Relaxed point defects in Hg11Cd15Te20Se6 (R3m)

Each is one defect in a periodic cell, named by the atoms that it adds and removes. Nearby atoms may have rearranged, and its site needn't be the most stable one. Unless it was free, the lattice is the bulk crystal's, which may come from another functional.

One interstitial Ag atom (AgCd15Hg11Se6Te20), relaxed in r2SCAN+rVV10 with the lattice free:
53
Lattice="0 -7.9479 11.0844 -6.8831 3.974 11.0844 0 0 -33.2531" pbc="T T T"
Te -2.319 1.337 -26.698
Te -2.273 -1.317 -23.125
Te -4.61 2.66 -23.061
Te -2.265 -3.865 -19.412
Te -4.476 -0.037 -19.412
Cd -4.55 -2.632 -18.276
Cd -2.283 1.316 -18.248
Se -4.582 -2.65 -15.615
Te -6.881 1.29 -15.613
Se -2.218 1.279 -15.613
Cd -2.316 -1.342 -14.883
Cd -4.431 2.556 -14.857
Te -6.881 -1.355 -11.976
Te -2.238 -1.297 -12.044
Te -4.605 2.657 -12.04
Hg -2.294 -3.959 -11.23
Hg -4.572 -0.014 -11.23
Hg -6.881 3.971 -11.026
Te -2.208 -4.056 -8.328
Te -4.612 0.109 -8.328
Te -6.881 3.971 -8.194
Hg -4.006 -2.317 -7.217
Cd -6.881 1.332 -7.163
Cd -2.328 1.342 -7.191
Te -4.559 -2.637 -4.529
Se -2.296 1.324 -4.531
Se -6.881 1.407 -4.529
Cd -6.881 -1.148 -3.773
Cd -4.562 2.632 -3.799
Cd -2.174 -1.26 -3.708
Te -6.881 -1.349 -0.956
Te -4.64 2.677 -0.96
Te -2.268 -1.314 -0.892
Hg -2.275 -3.984 -0.146
Hg -4.584 0.015 -0.146
Hg -6.881 3.971 0.192
Te -2.402 -4.01 2.757
Te -4.67 -0.082 2.757
Te -6.881 3.971 2.999
Cd -4.595 -2.658 3.921
Cd -6.881 1.28 3.893
Hg -2.872 1.657 3.867
Se -4.66 -2.695 6.556
Se -6.881 1.317 6.553
Cd -2.447 -1.418 7.311
Cd -6.881 -1.3 7.286
Cd -4.704 2.714 7.376
Te -6.881 -1.39 10.125
Ag -6.881 3.971 10.638
Hg -2.306 -3.988 10.939
Hg -4.602 -0.01 10.939
Hg -6.881 0.651 14.952
Cd -6.881 -1.464 18.461
